Relaxed crystal structures

TaCoB2 (Pnma), relaxed in PBEsol:
{"group": "Pnma", "cell": {"a": 5.889, "b": 3.131, "c": 8.085}, "sites": [["Ta", "4c", 0.1376, 0.25, 0.1327], ["Co", "4c", 0.492, 0.25, 0.8863], ["B", "4c", 0.164, 0.25, 0.8295], ["B", "4c", 0.233, 0.25, 0.4246]]}

CrAlB (Cmcm), relaxed in r2SCAN:
{"group": "Cmcm", "cell": {"a": 2.983, "b": 13.81, "c": 2.947}, "sites": [["Cr", "4c", 0, 0.084, 0.25], ["Al", "4c", 0, 0.3085, 0.25], ["B", "4c", 0, 0.4673, 0.25]]}
